Relaxed surfaces of MgCuSb (I-4c2)

Miller indices refer to the conventional cell with roughly a = 8.7 Å, c = 11.9 Å. A slab's termination, or an adsorbate's site, needn't be the most stable one. Unless it was free, the lattice is the bulk crystal's, which may come from another functional.

A (001) slab (16 Cu, 16 Mg and 16 Sb atoms), relaxed in r2SCAN+rVV10:
48
Lattice="8.7327 0 0 0 8.7327 0 0 0 26.544" pbc="T T F"
Cu 0 0 7.943
Sb 2.318 0.344 8.571
Sb 6.501 4.053 8.559
Sb 2.232 4.679 8.559
Sb 6.415 8.389 8.571
Mg 4.623 2.007 8.705
Mg 4.11 6.725 8.705
Mg 0.273 2.619 8.818
Mg 8.46 6.114 8.818
Cu 6.871 1.814 10.223
Cu 1.862 6.919 10.223
Cu 2.51 2.518 10.263
Cu 4.366 4.366 10.34
Cu 6.222 6.215 10.263
Cu 0 0 10.44
Mg 2.418 0.241 11.84
Sb 4.616 2.114 11.81
Sb 0.243 2.234 11.85
Mg 6.79 4.108 11.768
Mg 1.942 4.625 11.768
Sb 8.49 6.499 11.85
Sb 4.117 6.618 11.81
Mg 6.315 8.492 11.84
Cu 4.366 4.366 13.222
Cu 0 0 13.322
Sb 6.481 0.249 14.734
Mg 4.125 1.949 14.704
Sb 2.133 4.123 14.694
Sb 6.6 4.609 14.694
Mg 4.607 6.784 14.704
Sb 2.252 8.483 14.734
Mg 8.474 2.424 14.776
Mg 0.259 6.309 14.776
Cu 4.366 4.366 16.104
Cu 0 0 16.204
Cu 1.848 1.856 16.281
Cu 6.18 2.505 16.321
Cu 2.552 6.228 16.321
Cu 6.884 6.877 16.281
Mg 1.747 4.093 17.726
Mg 6.985 4.639 17.726
Mg 6.374 0.256 17.839
Mg 2.359 8.476 17.839
Sb 4.023 2.049 17.973
Sb 8.42 2.134 17.985
Sb 0.313 6.598 17.985
Sb 4.71 6.684 17.973
Cu 4.366 4.366 18.601

A (001) slab (16 Cu, 16 Mg and 16 Sb atoms), relaxed in r2SCAN+rVV10 with the first 24 atoms held:
48
Lattice="8.7327 0 0 0 8.7327 0 0 0 25.1312" pbc="T T F"
Cu 0 0 10.216
Cu 1.974 1.974 10.216
Cu 6.34 2.393 10.216
Cu 4.366 4.366 10.216
Cu 2.393 6.34 10.216
Cu 6.759 6.759 10.216
Sb 4.202 2.14 11.775
Sb 8.569 2.227 11.775
Sb 0.164 6.506 11.775
Sb 4.53 6.593 11.775
Mg 6.352 0.155 11.859
Mg 1.985 4.212 11.859
Mg 6.747 4.521 11.859
Mg 2.381 8.578 11.859
Cu 0 0 13.272
Cu 4.366 4.366 13.272
Mg 4.521 1.985 14.685
Mg 0.155 2.381 14.685
Mg 8.578 6.352 14.685
Mg 4.212 6.747 14.685
Sb 2.227 0.164 14.769
Sb 6.593 4.202 14.769
Sb 2.14 4.53 14.769
Sb 6.506 8.569 14.769
Cu 0 0 7.651
Cu 4.366 4.366 7.651
Sb 6.456 0.21 8.494
Sb 2.09 4.157 8.494
Sb 6.643 4.576 8.494
Sb 2.277 8.523 8.494
Mg 4.17 1.938 8.685
Mg 8.536 2.428 8.685
Mg 0.196 6.305 8.685
Mg 4.563 6.794 8.685
Cu 0 0 16.27
Cu 6.857 1.907 16.342
Cu 2.49 2.46 16.342
Cu 4.366 4.366 16.27
Cu 6.242 6.273 16.342
Cu 1.876 6.826 16.342
Mg 2.569 0.233 17.843
Mg 6.936 4.133 17.843
Mg 1.797 4.6 17.843
Mg 6.163 8.499 17.843
Sb 0.328 2.099 17.994
Sb 4.694 2.267 17.994
Sb 4.038 6.465 17.994
Sb 8.405 6.634 17.994

A (110) slab (16 Cu, 16 Mg and 16 Sb atoms), relaxed in r2SCAN+rVV10 with the first 18 atoms held:
48
Lattice="8.6883 0 0 -0.089 8.6878 0 0 0 26.0773" pbc="T T F"
Sb 0.059 6.435 11.41
Sb 4.151 6.597 11.41
Mg 6.42 0.257 11.525
Mg 6.568 4.087 11.525
Sb 0.017 2.09 11.642
Sb 4.283 2.254 11.642
Mg 2.187 4.447 11.744
Mg 2.024 8.584 11.744
Cu 6.449 6.516 12.742
Cu 2.15 2.172 13.335
Mg 4.175 6.455 14.333
Mg 0.036 6.576 14.333
Sb 6.389 4.382 14.436
Sb 6.51 8.65 14.436
Mg 4.58 2.078 14.552
Mg 8.408 2.265 14.552
Sb 2.045 4.469 14.668
Sb 2.166 8.563 14.668
Cu 6.449 6.516 7.658
Sb 1.981 0.095 8.114
Sb 2.318 4.249 8.114
Mg 8.643 2.067 8.248
Mg 4.345 2.277 8.248
Sb 6.298 0.17 8.348
Sb 6.69 4.173 8.348
Mg 0.384 6.341 8.473
Mg 3.827 6.691 8.473
Cu 4.395 4.416 9.936
Cu 8.504 8.616 9.936
Cu 4.045 0.232 9.966
Cu 2.15 2.172 9.973
Cu 0.254 4.112 9.966
Cu 6.449 6.516 10.12
Cu 2.15 2.172 15.958
Cu 0.071 0.096 16.141
Cu 4.229 4.248 16.141
Cu 8.409 4.64 16.112
Cu 6.449 6.516 16.105
Cu 4.49 8.391 16.112
Mg 1.948 4.792 17.604
Mg 2.263 8.239 17.604
Sb 4.495 1.956 17.729
Sb 8.493 2.388 17.729
Mg 6.621 0.024 17.83
Mg 6.367 4.32 17.83
Sb 4.375 6.326 17.963
Sb 8.524 6.706 17.963
Cu 2.15 2.172 18.42

A (100) slab (24 Cu, 24 Mg and 24 Sb atoms), relaxed in r2SCAN+rVV10 with the first 24 atoms held:
72
Lattice="8.7327 0 0 0 12.224 0 0 0 25.6094" pbc="T T F"
Mg 2.381 1.413 11.536
Sb 2.227 4.615 11.526
Mg 6.352 7.525 11.536
Sb 6.506 10.727 11.526
Cu 0 0 11.69
Cu 0 3.056 11.69
Cu 0 6.112 11.69
Cu 0 9.168 11.69
Mg 6.352 1.413 11.845
Mg 2.381 7.525 11.845
Sb 6.506 4.615 11.855
Sb 2.227 10.727 11.855
Cu 1.974 3.056 13.664
Mg 4.212 4.699 13.676
Cu 6.759 9.168 13.664
Mg 4.521 10.811 13.676
Sb 4.202 1.497 13.83
Sb 4.53 7.609 13.83
Sb 8.569 1.497 13.917
Sb 0.164 7.609 13.917
Cu 6.34 3.056 14.083
Mg 8.578 4.699 14.071
Cu 2.393 9.168 14.083
Mg 0.155 10.811 14.071
Sb 2.042 4.46 6.95
Sb 6.69 10.572 6.95
Sb 6.492 4.433 7.293
Sb 2.241 10.545 7.293
Mg 2.272 1.299 7.398
Mg 6.46 7.411 7.398
Mg 6.602 1.386 7.47
Cu 4.213 5.783 7.537
Mg 2.131 7.498 7.47
Cu 4.519 11.895 7.537
Cu 4.208 3.244 7.643
Cu 4.524 9.356 7.643
Mg 0.076 4.715 9.065
Mg 8.657 10.827 9.065
Sb 0.122 1.498 9.388
Cu 2.303 3.127 9.363
Sb 8.611 7.61 9.388
Cu 6.43 9.239 9.363
Sb 4.506 1.458 9.536
Sb 4.226 7.57 9.536
Cu 6.734 3.063 9.727
Cu 1.998 9.175 9.727
Mg 4.545 4.672 9.833
Mg 4.187 10.784 9.833
Mg 1.865 1.366 15.951
Sb 2.25 4.541 15.996
Mg 6.867 7.478 15.951
Sb 6.482 10.653 15.996
Cu 4.375 0.15 16.075
Cu 4.592 2.684 16.142
Cu 4.358 6.262 16.075
Cu 4.14 8.796 16.142
Mg 6.925 1.228 16.24
Sb 6.487 4.647 16.195
Mg 1.807 7.34 16.24
Sb 2.246 10.759 16.195
Cu 2.371 2.838 17.957
Mg 0.075 4.662 17.983
Cu 6.362 8.95 17.957
Mg 8.657 10.774 17.983
Cu 6.632 2.901 18.115
Cu 2.101 9.013 18.115
Mg 4.39 4.624 18.277
Mg 4.342 10.736 18.277
Sb 0.135 1.561 18.381
Sb 8.597 7.673 18.381
Sb 4.494 1.526 18.58
Sb 4.239 7.638 18.58
